Relaxed surfaces of V2AlO4 (R-3m)

Miller indices refer to the conventional cell with roughly a = 5.8 Å, c = 28.7 Å. A slab's termination, or an adsorbate's site, needn't be the most stable one. Unless it was free, the lattice is the bulk crystal's, which may come from another functional.

A (10-17) slab (16 Al, 64 O and 32 V atoms, net moment 0.5 μB), relaxed in r2SCAN with the first 42 atoms held:
112
Lattice="5.8443 0 0 2.6853 15.1783 0 0 0 27.4637" pbc="T T F"
V 5.742 3.411 11.665
O 1.374 1.981 12.096
O 4.301 1.994 12.06
O 2.693 9.589 12.095
O 5.636 9.61 12.052
Al 2.812 5.112 12.223
V 5.772 0.546 12.421
V 7.089 8.154 12.421
V 4.211 8.188 12.453
Al 5.64 11.293 12.618
O 2.769 6.778 12.839
O 5.671 6.762 12.894
O 4.129 14.354 12.859
O 7.015 14.356 12.887
V 2.679 12.962 13.244
O 2.846 3.983 13.594
O 5.749 3.967 13.648
O 4.188 11.567 13.601
O 7.073 11.569 13.629
Al 5.562 14.63 13.869
V 4.307 2.557 14.035
V 1.428 2.591 14.067
V 2.745 10.199 14.067
Al 5.705 5.633 14.264
O 2.881 1.134 14.435
O 5.825 1.155 14.393
O 4.216 8.751 14.428
O 7.143 8.763 14.392
V 2.775 7.334 14.822
O 1.334 5.916 15.217
O 2.669 13.533 15.209
O 4.252 5.904 15.253
O 5.57 13.512 15.252
Al 5.689 9.034 15.381
V 2.805 4.468 15.578
V 4.122 12.076 15.578
V 7.088 12.11 15.61
Al 5.832 0.037 15.775
O 1.362 3.1 16.044
O 4.321 3.098 16.016
O 5.646 10.7 15.996
O 2.704 10.684 16.051
O 2.677 11.164 7.349
O 5.588 11.105 7.443
V 4.184 9.847 7.82
V 7.056 9.852 7.808
O 1.276 0.877 8.048
V 2.648 2.15 8.019
O 4.207 0.987 8.11
O 2.709 8.565 8.087
O 5.64 8.637 8.157
Al 2.65 12.612 8.252
V 5.516 14.763 8.561
O 4.12 13.267 8.846
O 7.022 13.302 8.817
O 2.806 5.685 8.921
Al 5.684 1.209 9.032
O 5.655 5.501 9.047
V 1.381 4.326 9.297
V 4.2 4.408 9.294
V 5.611 11.859 9.288
Al 2.744 7.372 9.392
O 5.703 2.903 9.628
O 4.131 10.478 9.724
O 7.087 10.455 9.722
O 2.856 2.918 9.801
V 5.6 9.006 10.112
O 5.76 0.076 10.426
O 7.145 7.648 10.432
O 2.833 0.08 10.509
O 4.175 7.637 10.456
Al 2.684 10.691 10.739
V 5.724 6.282 10.893
V 4.086 13.844 10.882
V 7.015 13.85 10.877
Al 2.831 1.741 11.136
O 2.655 12.4 11.217
O 1.347 4.801 11.278
O 4.273 4.831 11.257
O 5.583 12.43 11.264
V 2.873 1.697 16.391
O 5.742 7.912 16.737
O 1.387 0.293 16.825
O 4.386 0.281 16.754
O 2.813 7.901 16.814
Al 5.754 3.344 17.044
V 1.343 6.51 17.149
V 4.349 6.522 17.199
V 5.606 14.136 17.269
Al 2.758 9.567 17.486
O 5.778 5.045 17.586
O 4.187 12.647 17.611
O 2.86 5.134 17.714
O 7.053 12.646 17.659
V 5.654 11.131 17.908
Al 2.706 13.216 18.266
O 5.761 2.219 18.412
O 7.105 9.819 18.397
O 4.252 9.85 18.383
O 2.816 2.19 18.456
V 5.71 8.457 18.633
V 4.346 0.799 18.655
V 1.317 0.804 18.764
Al 2.837 3.799 19.029
O 1.321 7.021 19.186
O 4.317 7.041 19.239
O 2.648 14.64 19.196
O 5.526 14.85 19.151
V 5.744 5.499 19.532
Al 2.814 6.083 19.547
O 1.6 4.642 19.969
O 4.059 4.645 19.986

A (10-11) slab (12 Al, 48 O and 24 V atoms, net moment 1.7 μB), relaxed in r2SCAN with the first 33 atoms held:
84
Lattice="5.8443 0 0 2.7751 9.6773 0 0 0 28.8047" pbc="T T F"
V 2.871 4.382 11.621
O 5.838 0.873 12.232
O 4.321 5.689 12.238
O 2.896 0.825 12.262
O 7.207 5.672 12.26
Al 5.705 8.753 12.565
V 4.314 2.188 12.812
V 2.805 7.013 12.8
V 1.435 2.194 12.859
Al 5.754 5.239 13.184
O 2.861 3.533 13.484
O 5.762 3.489 13.502
O 4.252 8.313 13.491
O 7.178 8.346 13.472
V 0 0 14.097
O 1.441 1.332 14.723
O 4.368 1.365 14.704
O 5.758 6.144 14.711
O 2.858 6.188 14.692
Al 2.865 4.439 15.01
V 7.184 7.484 15.335
V 5.815 2.664 15.394
V 4.305 7.489 15.382
Al 2.914 0.924 15.63
O 1.413 4.005 15.934
O 5.724 8.852 15.932
O 4.298 3.989 15.956
O 2.782 8.805 15.963
V 5.748 5.295 16.573
O 5.773 1.738 17.214
O 2.871 1.785 17.183
O 4.24 6.584 17.212
O 7.198 6.601 17.19
O 4.367 4.844 7.308
O 1.467 4.852 7.306
O 2.779 9.676 7.406
O 2.991 0.13 7.48
V 5.834 5.717 7.812
V 1.452 1.275 7.982
V 4.408 1.274 8.007
Al 2.804 8.058 7.985
Al 2.916 4.392 8.165
O 4.346 7.387 8.423
O 2.936 2.607 8.502
O 7.139 7.358 8.471
O 5.833 2.495 8.574
V 5.699 8.739 9.137
O 5.827 5.215 9.73
O 1.487 0.41 9.799
O 4.397 0.366 9.795
O 2.899 5.237 9.767
Al 5.837 3.454 10.037
V 2.943 1.747 10.437
V 7.244 6.539 10.411
V 4.359 6.562 10.353
Al 0.025 0 10.721
O 2.848 7.913 10.917
O 1.435 3.061 10.996
O 4.379 3.082 10.985
O 5.77 7.889 11.016
Al 8.607 9.659 17.482
V 1.358 3.125 17.772
V 4.293 3.119 17.822
V 5.69 7.92 17.775
Al 2.784 6.168 18.101
O 2.789 4.431 18.424
O 7.174 9.232 18.444
O 4.201 9.254 18.448
O 5.726 4.448 18.471
V 2.908 0.899 19.046
O 2.741 7.124 19.597
O 1.431 2.246 19.685
O 5.774 7.098 19.693
O 4.312 2.277 19.756
Al 5.683 5.332 20.041
Al 5.803 1.574 20.227
V 2.827 3.667 20.3
V 4.229 8.392 20.315
V 7.206 8.463 20.339
O 5.734 9.509 20.81
O 5.816 0.026 20.923
O 4.203 5.028 20.924
O 7.098 4.847 20.999
V 2.608 6.117 21.263

A (10-14) slab (12 Al, 48 O and 24 V atoms, net moment 0.6 μB), relaxed in r2SCAN with the first 30 atoms held:
84
Lattice="5.8443 0 0 -0.1919 11.6903 0 0 0 26.8007" pbc="T T F"
Al 2.865 4.408 11.323
Al 2.738 10.204 11.379
O 4.368 1.493 12.347
O 1.413 4.406 12.343
V 5.682 8.728 12.329
V 0 0 12.376
O 1.441 1.471 12.378
V -0.03 2.963 12.422
O 4.298 4.401 12.37
V -0.096 5.845 12.376
O 1.354 7.29 12.381
O 4.24 7.284 12.408
O 1.285 10.197 12.404
O 4.211 10.219 12.373
Al 2.914 1.486 13.372
Al 2.787 7.283 13.429
O 0.006 0 14.435
O 2.948 0.029 14.387
O 2.871 2.924 14.415
V 1.347 4.362 14.384
V 4.313 4.387 14.424
O 5.738 5.864 14.422
O 2.791 8.75 14.428
O -0.109 8.782 14.392
V 4.217 10.228 14.427
O 5.773 2.895 14.463
O 2.795 5.833 14.458
V 1.338 10.252 14.467
Al -0.102 7.332 15.422
Al 5.808 1.438 15.478
Al 5.688 7.268 7.151
O 1.386 7.27 8.243
O 4.161 1.444 8.339
O 1.461 4.355 8.34
O 4.229 4.369 8.34
V 2.828 5.771 8.334
O 4.234 7.267 8.335
O 1.357 10.288 8.317
O 4.122 10.259 8.318
O 1.608 1.453 8.402
V 2.854 2.895 8.379
V 2.764 8.814 8.397
V 2.724 11.675 8.439
Al 5.767 4.347 9.246
Al 5.664 10.272 9.196
V 1.377 1.43 10.348
V 4.328 1.453 10.282
O 5.745 2.905 10.338
O -0.054 5.819 10.314
O 2.868 5.885 10.33
V 1.348 7.317 10.288
O -0.115 8.811 10.266
O 5.614 11.686 10.302
O 2.9 0 10.407
O 2.838 2.904 10.37
V 4.346 7.33 10.363
O 2.806 8.747 10.374
O 1.455 1.415 16.423
O 1.359 7.36 16.445
O 4.261 7.353 16.401
V 2.801 8.852 16.442
V 2.725 11.609 16.423
O 4.336 1.416 16.465
V 2.862 2.906 16.532
O 1.395 4.397 16.471
O 4.298 4.383 16.492
V 2.836 5.876 16.545
O 1.257 10.226 16.512
O 4.269 10.233 16.494
Al -0.068 4.387 17.546
Al -0.166 10.23 17.603
V 1.448 1.434 18.373
O -0.023 2.846 18.429
O 5.729 5.926 18.429
V 1.234 7.298 18.443
V 4.254 7.331 18.357
O 0.019 0.055 18.528
V 4.464 1.478 18.46
O 2.935 2.629 18.51
O 2.764 6.142 18.514
O 5.682 8.715 18.526
O 2.723 8.779 18.462
O 2.794 11.68 18.452
Al 2.758 10.237 19.61

A (10-14) slab (12 Al, 48 O and 24 V atoms, net moment 0.1 μB), relaxed in r2SCAN:
84
Lattice="5.8443 0 0 -0.1919 11.6903 0 0 0 26.933" pbc="T T F"
O 2.892 0.098 7.242
V 4.388 1.447 7.343
V 1.388 1.491 7.349
O 2.885 2.839 7.263
O 5.836 0.173 7.357
O 5.777 2.759 7.357
Al 2.891 3.968 8.545
Al 2.7 10.646 8.51
O 1.417 4.43 9.299
O 4.365 4.422 9.297
O 1.226 10.183 9.26
O 4.175 10.181 9.263
O 1.481 1.424 9.372
O 4.302 1.48 9.368
V -0.006 2.925 9.368
O 1.308 7.318 9.362
O 4.288 7.307 9.357
V 5.598 11.68 9.36
V -0.075 5.929 9.505
V 5.668 8.686 9.506
Al 2.798 7.314 10.315
Al 2.893 1.451 10.46
O 5.836 0.019 11.415
O -0.045 2.917 11.43
O 2.878 2.947 11.372
V 1.378 4.406 11.416
V 4.335 4.414 11.411
O 2.828 5.865 11.379
O 2.773 8.761 11.382
V 1.248 10.196 11.371
V 4.235 10.207 11.375
O 2.717 11.649 11.378
O -0.087 5.869 11.484
O 5.682 8.728 11.476
Al 5.819 1.465 12.451
Al 5.719 7.298 12.524
V 2.819 5.843 13.444
O 1.281 10.23 13.41
O 4.223 10.227 13.415
V 2.923 -0.001 13.489
O 1.42 1.455 13.473
O 4.37 1.462 13.467
V 2.871 2.921 13.467
O 1.372 4.38 13.466
O 4.322 4.387 13.46
O 1.327 7.305 13.518
O 4.269 7.303 13.523
V 2.775 8.766 13.467
Al 5.676 10.234 14.409
Al 5.767 4.377 14.482
O 5.637 11.664 15.449
V 1.408 1.429 15.522
V 4.364 1.436 15.517
O 5.787 2.926 15.503
O -0.094 5.823 15.518
O -0.132 8.805 15.457
O 2.864 2.895 15.561
O 2.834 5.884 15.555
V 1.316 7.326 15.558
V 4.302 7.337 15.562
O 2.777 8.772 15.551
O 2.722 11.668 15.554
Al 2.849 4.391 16.473
Al 2.752 10.219 16.618
V -0.118 8.847 17.427
V 5.625 11.604 17.428
O 1.378 1.42 17.636
O 4.325 1.412 17.634
V 5.748 2.917 17.565
O 1.44 4.362 17.565
O 4.262 4.418 17.561
V -0.047 5.852 17.573
O 1.262 10.225 17.576
O 4.243 10.214 17.571
O 4.324 7.349 17.673
O 1.375 7.352 17.67
Al 2.851 1.874 18.388
Al 2.851 6.886 18.423
O -0.035 3.083 19.576
V 1.354 4.395 19.59
V 4.354 4.352 19.584
O 5.75 5.669 19.576
O 2.857 3.003 19.67
O 2.85 5.745 19.691

A (10-14) slab (12 Al, 48 O and 24 V atoms, net moment 1 μB), relaxed in r2SCAN with the first 28 atoms held:
84
Lattice="5.8443 0 0 -0.1919 11.6903 0 0 0 25.9068" pbc="T T F"
V 0 0 11.425
O 1.441 1.471 11.428
O 4.368 1.493 11.397
O 1.413 4.406 11.393
O 4.298 4.401 11.42
V -0.096 5.845 11.425
O 1.354 7.29 11.431
V 5.682 8.728 11.379
O 4.211 10.219 11.423
V -0.03 2.963 11.472
O 4.24 7.284 11.458
O 1.285 10.197 11.454
Al 2.914 1.486 12.422
Al 2.787 7.283 12.478
O 2.948 0.029 13.437
V 1.347 4.362 13.433
O -0.109 8.782 13.442
O 0.006 0 13.485
O 2.871 2.924 13.465
O 5.773 2.895 13.513
V 4.313 4.387 13.474
O 2.795 5.833 13.508
O 5.738 5.864 13.472
O 2.791 8.75 13.478
V 4.217 10.228 13.476
V 1.338 10.252 13.516
Al 5.808 1.438 14.528
Al -0.102 7.332 14.471
O 1.608 1.442 7.446
O 4.158 1.447 7.395
V 2.835 2.921 7.442
O 1.456 4.356 7.383
O 4.199 4.366 7.379
V 2.814 5.845 7.433
O 1.519 7.314 7.432
O 1.401 10.248 7.377
O 4.116 10.239 7.38
V 2.927 0.002 7.506
O 4.072 7.295 7.454
V 2.784 8.751 7.466
Al -0.165 10.233 8.233
Al 5.748 4.357 8.261
V 4.345 1.446 9.333
O 5.748 5.81 9.347
O -0.131 8.792 9.322
O 5.629 11.668 9.341
V 1.377 1.423 9.394
O 2.844 2.888 9.428
O 5.747 2.907 9.377
O 2.844 5.872 9.421
V 1.294 7.271 9.381
V 4.321 7.332 9.41
O 2.763 8.733 9.452
O 2.717 11.688 9.471
Al 2.865 4.389 10.387
Al 2.737 10.197 10.452
O 1.457 1.478 15.503
O 4.336 1.453 15.513
V 2.906 2.972 15.5
O 1.402 4.43 15.498
O 4.332 4.415 15.547
O 4.267 7.346 15.467
O 1.356 7.351 15.505
V 2.803 8.837 15.502
V 2.716 11.668 15.496
V 2.842 5.884 15.572
O 1.27 10.239 15.562
O 4.247 10.251 15.555
Al -0.041 4.395 16.575
Al -0.167 10.235 16.632
V 4.275 7.305 17.449
O 2.87 0.058 17.547
V 1.332 1.467 17.497
V 4.393 1.481 17.534
O -0.003 2.888 17.51
O 2.825 2.891 17.531
O -0.081 5.898 17.517
V 1.222 7.31 17.497
O 2.721 8.732 17.538
O 5.697 8.708 17.549
O 0.019 0.055 17.56
O 2.769 5.908 17.611
Al 2.833 4.356 18.71
Al 2.719 10.241 18.668

A (02-21) slab (20 Al, 80 O and 40 V atoms, net moment 2.5 μB), relaxed in r2SCAN with the first 57 atoms held:
140
Lattice="5.8443 0 0 2.673 19.0953 0 0 0 28.2395" pbc="T T F"
V 5.646 14.221 11.61
O 1.334 8.222 11.915
O 4.252 8.185 11.925
O 2.679 17.769 11.931
O 5.622 17.822 11.913
Al 2.914 0.495 12.075
V 4.211 11.786 12.238
V 7.089 11.793 12.192
V 5.815 2.237 12.299
Al 2.865 4.05 12.388
O 2.858 5.822 12.535
O 5.758 5.775 12.542
O 7.096 15.323 12.544
O 4.137 15.3 12.562
V 2.775 9.346 12.865
O 1.413 3.392 13.168
O 4.298 3.37 13.186
O 2.693 12.87 13.195
O 5.636 12.917 13.188
Al 2.685 14.642 13.342
V 5.58 16.456 13.431
V 1.34 6.907 13.492
V 4.305 6.899 13.538
Al 2.636 18.197 13.655
O 2.871 0.924 13.799
O 5.773 0.87 13.817
O 4.216 10.47 13.815
O 7.143 10.507 13.805
V 5.748 4.472 14.12
O 2.782 8.02 14.44
O 5.724 8.073 14.423
O 7.027 17.532 14.435
O 4.109 17.569 14.425
Al 5.689 9.842 14.585
V 1.347 2.044 14.701
V 4.313 2.037 14.747
V 2.745 11.583 14.808
Al 5.64 13.396 14.898
O 5.633 15.169 15.044
O 1.354 5.573 15.054
O 4.24 5.551 15.071
O 2.689 15.121 15.051
V 5.55 18.693 15.374
O 2.795 3.121 15.705
O 5.738 3.168 15.698
O 4.188 12.738 15.678
O 7.073 12.716 15.695
Al 2.787 4.893 15.851
V 5.682 6.707 15.941
V 7.08 16.246 16.048
V 4.115 16.253 16.002
Al 2.738 8.448 16.164
O 4.318 0.721 16.324
O 1.401 0.758 16.314
O 2.704 10.216 16.326
O 5.646 10.27 16.309
V 2.679 13.818 16.629
V 2.732 2.693 7.29
O 5.786 6.301 7.44
Al 5.699 4.638 7.655
O 2.847 6.265 7.677
O 4.286 3.706 7.873
O 1.303 3.786 8.013
V 5.876 9.772 8.15
V 4.299 7.327 8.4
O 2.92 1.249 8.549
V 1.373 7.252 8.486
O 4.333 10.848 8.797
O 7.243 10.956 8.755
O 5.871 1.386 9.007
V 2.837 4.817 9.042
Al 5.615 18.699 9.061
O 2.789 8.485 9.326
O 5.735 8.357 9.49
Al 2.838 10.267 9.52
O 4.145 17.989 9.485
O 7.102 17.993 9.453
V 1.468 2.47 9.677
V 4.303 2.47 9.685
V 5.713 11.847 9.791
O 4.33 5.941 9.959
O 1.342 5.957 10.018
O 2.742 15.583 10.093
Al 2.756 13.91 10.255
O 5.688 15.597 10.267
V 2.692 19.083 10.293
O 4.229 13.089 10.58
O 7.114 13.115 10.589
O 2.852 3.606 10.685
O 5.803 3.553 10.65
Al 5.743 5.312 10.851
V 2.81 7.118 10.891
V 7.108 16.65 10.925
V 4.168 16.668 10.998
Al 5.707 8.835 11.185
O 1.48 1.144 11.251
O 4.371 1.131 11.279
O 5.679 10.607 11.325
O 2.768 10.672 11.27
O 5.564 17.374 16.943
O 1.284 7.807 16.963
O 4.169 7.797 16.998
O 2.66 17.408 16.96
Al 5.792 0.093 17.098
V 4.167 11.385 17.243
V 2.839 1.823 17.307
V 7.05 11.406 17.317
Al 5.738 3.642 17.374
O 2.8 5.336 17.555
O 5.691 5.395 17.59
O 4.051 14.967 17.654
O 7.108 14.968 17.672
V 5.638 8.956 17.951
O 2.635 12.439 17.962
Al 5.577 14.207 17.991
O 5.586 12.516 18.113
O 4.289 3.01 18.212
O 1.315 3.047 18.277
V 1.354 6.472 18.56
V 4.184 6.464 18.572
V 2.598 16.396 18.653
Al 5.523 17.725 18.708
O 5.805 0.581 18.767
O 7.069 10.047 18.785
O 4.184 10.06 18.756
O 2.827 0.434 18.887
V 2.837 4.122 19.198
O 5.626 7.547 19.237
Al 2.715 9.342 19.177
O 4.056 17.073 19.405
O 6.967 17.059 19.422
V 4.31 1.611 19.617
V 1.366 1.581 19.679
O 2.734 7.693 19.694
O 4.387 5.087 20.234
O 1.384 5.198 20.382
O 2.76 2.625 20.462
Al 5.84 4.21 20.499
O 5.756 2.524 20.692
V 2.96 6.221 20.914

A (11-23) slab (16 Al, 64 O and 32 V atoms, net moment 0.6 μB), relaxed in r2SCAN with the first 38 atoms held:
112
Lattice="10.0706 0 0 -1.729 9.9178 0 0 0 25.7622" pbc="T T F"
V 0.781 1.043 11.121
V -0.023 5.989 11.136
V 5.863 1.034 11.163
O 2.444 2.19 11.488
O 7.499 2.22 11.458
O 6.613 7.131 11.464
O 1.6 7.187 11.459
Al 4.929 7.666 11.65
V 8.289 8.273 11.821
Al 1.58 8.881 11.992
O 0.738 4.409 12.183
O 5.793 4.439 12.154
O -0.105 9.415 12.178
O 4.909 9.36 12.182
V 8.26 0.64 12.505
V 2.375 5.595 12.478
V 7.456 5.586 12.521
O -0.1 1.729 12.896
O 4.946 1.779 12.888
O -0.937 6.718 12.874
O 4.085 6.682 12.869
Al 3.28 2.374 13.043
V 6.623 2.903 13.223
Al -0.104 3.433 13.403
O 8.301 4.028 13.558
O 3.276 4.078 13.55
O 2.384 9.007 13.571
O 7.433 9.043 13.577
V 5.79 0.221 13.925
V 4.987 5.166 13.94
V 0.801 0.212 13.967
O 2.437 1.398 14.262
O 7.453 1.368 14.292
O 1.552 6.309 14.268
O 6.609 6.365 14.263
Al -0.133 6.843 14.454
V 3.228 7.451 14.625
Al 6.589 8.059 14.796
O 0.125 3.44 7.174
O 5.058 3.471 7.269
Al 3.526 4.05 7.804
V 6.752 4.49 7.791
O 8.325 5.675 7.863
O 3.363 5.752 7.893
O 9.286 0.67 7.963
Al -0.249 4.848 8.021
O 4.42 0.688 8.053
V 0.509 1.906 8.194
V 5.832 1.972 8.373
V 4.964 6.873 8.474
O 2.448 2.96 8.601
O 1.569 8.024 8.621
O 6.532 7.99 8.613
O 7.494 3.027 8.735
V 3.213 9.123 9.009
Al 0.069 8.627 9.137
Al 6.633 9.688 9.127
O 6.672 0.338 9.337
O 1.615 0.41 9.276
O 0.793 5.299 9.337
O 5.755 5.277 9.372
V 2.445 6.492 9.611
V 7.42 6.471 9.603
V 3.346 1.466 9.7
O -0.075 2.612 10.017
O -0.938 7.544 10.03
O 5.004 2.628 10.092
O 4.079 7.563 10.104
Al 8.329 3.189 10.269
V 1.611 3.7 10.408
Al 4.944 4.305 10.64
O 3.275 4.886 10.696
O 8.344 4.918 10.705
O 7.44 9.819 10.748
O 2.447 9.803 10.775
O 0.736 3.629 14.989
O 5.759 3.598 14.98
O -0.15 8.525 15.031
O 4.913 8.587 14.98
V 2.437 4.791 15.304
V 7.387 4.791 15.292
V 1.504 9.744 15.29
O -0.069 0.908 15.731
O 4.917 0.911 15.7
O -0.977 5.887 15.692
O 4.104 5.936 15.69
Al 8.329 1.452 15.837
V 1.598 2.054 16.082
Al 4.982 2.589 16.233
O 3.318 3.206 16.334
O 8.263 3.166 16.329
O 7.453 8.146 16.327
O 2.414 8.244 16.411
V 4.167 9.333 16.721
V -0.157 4.316 16.803
V -0.942 9.225 16.806
O 2.261 0.528 16.938
O 7.575 0.482 17.086
O 1.538 5.504 17.1
O 6.549 5.576 17.104
Al 4.854 6.111 17.323
Al 1.399 7.197 17.3
V 8.315 6.682 17.463
O 0.961 3.04 17.643
O 5.782 2.791 17.756
V 7.245 3.862 17.804
O 4.923 7.806 17.83
V 2.646 4.056 17.907
O -0.098 7.734 17.863
V 6.51 8.823 17.938
O 8.781 4.993 18.278
O 3.94 5.196 18.475

A (11-20) slab (16 Al, 64 O and 32 V atoms, net moment 3.8 μB), relaxed in r2SCAN:
112
Lattice="10.0706 0 0 3.2802 9.518 0 0 0 26.295" pbc="T T F"
O 9.152 1.331 7.326
O 4.193 8.218 7.32
O 2.256 3.414 7.406
O 11.171 6.144 7.404
V 10.761 2.151 7.571
V 2.614 7.387 7.593
V 1.648 4.78 8.59
O 8.337 5.952 8.631
Al 8.309 0.719 8.706
O 3.375 5.925 8.702
V 9.99 7.108 8.711
O 6.763 8.415 8.713
Al 5.065 8.792 8.707
O 1.691 1.059 8.765
O 6.613 1.116 8.76
V 3.241 2.417 8.76
O 4.969 3.483 8.764
O 10.047 3.58 8.751
O 11.675 8.439 8.783
V 8.384 9.469 9.028
Al 8.539 4.337 9.056
Al 4.838 5.133 9.111
V 7.533 7.173 10.107
O 9.171 1.207 10.217
V 0.821 2.32 10.244
V 5.855 2.34 10.2
O 2.445 3.608 10.214
O 7.493 3.553 10.162
O 5.884 5.93 10.216
O 10.865 5.953 10.174
V 2.503 7.17 10.221
O 4.204 8.327 10.218
O 4.158 1.234 10.261
O 9.239 8.271 10.291
V 10.084 0.057 11.641
O 4.949 3.6 11.645
Al 10.031 5.361 11.647
O 8.337 5.897 11.589
Al 3.356 0.6 11.714
O 1.689 1.216 11.721
O 6.665 1.153 11.688
V 8.292 2.394 11.679
O 10.006 3.579 11.658
Al 3.269 4.173 11.696
V 6.672 4.704 11.719
O 3.327 5.945 11.664
V 5.006 7.165 11.686
O 11.729 8.333 11.729
O 6.676 8.351 11.657
Al 10.048 8.905 11.746
O 9.173 1.242 13.121
V 5.835 2.438 13.099
O 5.819 5.946 13.14
O 10.845 5.96 13.092
V 7.492 7.136 13.103
O 4.099 8.367 13.125
O 4.191 1.191 13.17
V 10.868 2.422 13.192
O 2.471 3.612 13.155
O 7.515 3.598 13.203
V 2.455 7.121 13.196
O 9.187 8.316 13.174
Al 8.312 0.653 14.549
O 1.613 1.208 14.638
O 6.631 1.226 14.566
V 3.283 2.394 14.609
O 4.963 3.614 14.631
Al 8.329 4.197 14.648
V 11.688 4.855 14.576
Al 5.02 5.386 14.599
O 3.34 5.959 14.65
O 8.353 5.979 14.637
V 10.067 7.164 14.616
O 6.601 8.342 14.574
O 11.695 8.406 14.607
Al 4.934 8.958 14.581
O 10.023 3.661 14.706
V 8.276 9.501 14.654
O 9.121 1.287 16.004
O 4.132 8.324 16.034
O 4.086 1.231 16.077
V 5.787 2.388 16.074
O 2.406 3.629 16.079
O 7.495 3.606 16.121
O 5.844 5.95 16.081
O 10.867 6.005 16.133
V 7.469 7.239 16.051
V 12.505 7.218 16.095
O 9.189 8.352 16.078
V 10.827 2.385 16.188
Al 3.451 4.425 17.184
Al 9.821 5.221 17.239
V 9.976 0.089 17.267
O 6.685 1.119 17.512
O 8.313 5.978 17.544
O 3.32 6.075 17.531
V 5.048 7.141 17.535
O 11.747 8.442 17.535
O 6.599 8.5 17.53
Al 3.224 0.767 17.588
O 1.526 1.143 17.582
V 8.37 2.451 17.584
O 4.914 3.634 17.593
Al 10.051 8.84 17.59
O 10.023 3.606 17.664
V 6.641 4.778 17.705
V 5.675 2.171 18.702
V 7.599 7.407 18.724
O 7.189 3.415 18.891
O 6.034 6.144 18.889
O 4.097 1.34 18.975
O 9.208 8.227 18.969

A (01-15) slab (12 Al, 48 O and 24 V atoms, net moment 1.8 μB), relaxed in r2SCAN with the first 33 atoms held:
84
Lattice="5.8443 0 0 2.8649 12.6387 0 0 0 26.2063" pbc="T T F"
Al 2.738 3.326 11.071
O 1.285 2.327 11.302
O 4.211 2.362 11.316
O 2.693 8.646 11.321
O 5.636 8.688 11.343
V 1.338 0.333 11.831
V 4.217 0.366 11.798
V 2.745 6.652 11.85
O 2.704 4.65 12.255
O 5.646 4.703 12.273
O 4.137 10.976 12.259
O 7.096 11.004 12.259
Al 2.685 9.983 12.494
V 5.652 2.699 12.748
Al 5.64 8.055 13.002
O 2.757 0.749 13.241
O 5.659 0.695 13.223
O 7.073 7.034 13.237
O 4.188 7.062 13.236
V 5.58 11.386 13.646
V 1.244 5.032 13.697
V 4.122 5.066 13.664
O 1.249 3.037 14.18
O 4.176 3.072 14.194
O 2.689 9.349 14.152
O 5.633 9.391 14.175
Al 2.722 2.073 14.424
V 2.679 7.362 14.644
Al 5.616 0.013 14.863
O 5.57 5.333 15.112
O 2.669 5.375 15.135
O 4.109 11.688 15.107
O 7.027 11.652 15.093
O 1.279 5.604 7.478
O 4.211 5.566 7.501
O 5.597 11.901 7.607
Al 5.653 6.445 7.684
V 4.156 3.606 8.13
V 1.445 3.653 8.102
V 5.693 10.18 8.163
O 5.658 8.067 8.303
O 1.351 1.748 8.426
O 4.196 1.705 8.441
Al 2.754 0.687 8.631
O 2.769 7.903 8.683
V 2.731 6.007 8.803
O 5.745 4.088 9.427
O 4.157 10.32 9.38
O 7.201 10.369 9.351
O 2.768 4.101 9.495
Al 2.773 11.307 9.47
V 5.686 2.083 9.782
V 4.214 8.329 9.88
V 7.06 8.365 9.863
O 2.787 0.019 10.343
O 4.229 6.348 10.333
O 5.732 0.096 10.377
O 7.125 6.381 10.36
Al 5.686 5.377 10.65
V 5.653 10.653 10.818
V 5.622 3.352 15.621
V 7.094 9.639 15.622
V 4.122 9.658 15.608
O 5.565 1.35 16.033
O 2.679 1.368 16.06
O 6.968 7.648 16.064
O 4.145 7.696 16.08
Al 5.541 6.633 16.348
V 5.576 12.034 16.623
Al 2.723 4.767 16.805
O 5.538 10.132 16.789
O 1.289 3.711 17.032
O 4.095 3.673 17.029
O 2.677 9.881 17.188
V 2.583 7.783 17.316
V 1.12 1.68 17.445
V 4.137 1.635 17.517
O 5.567 5.956 17.938
O 2.654 6.078 17.921
Al 2.656 11.469 17.862
O 7.032 12.323 17.98
O 4.074 12.408 17.961
V 5.651 4.166 18.156
O 5.499 2.29 18.717
